Relaxed crystal structures

Ba2Lu2O5 (Ima2), relaxed in r2SCAN:
{"group": "Ima2", "cell": {"a": 16.55, "b": 6.312, "c": 6.132}, "sites": [["Ba", "8c", 0.1071, 0.0222, 0], ["Lu", "4a", 0, 0, 0.4933], ["Lu", "4b", 0.25, 0.5691, 0.0316], ["O", "4b", 0.25, 0.6412, 0.3651], ["O", "8c", 0.0113, 0.7456, 0.2461], ["O", "8c", 0.1373, 0.0642, 0.4721]]}
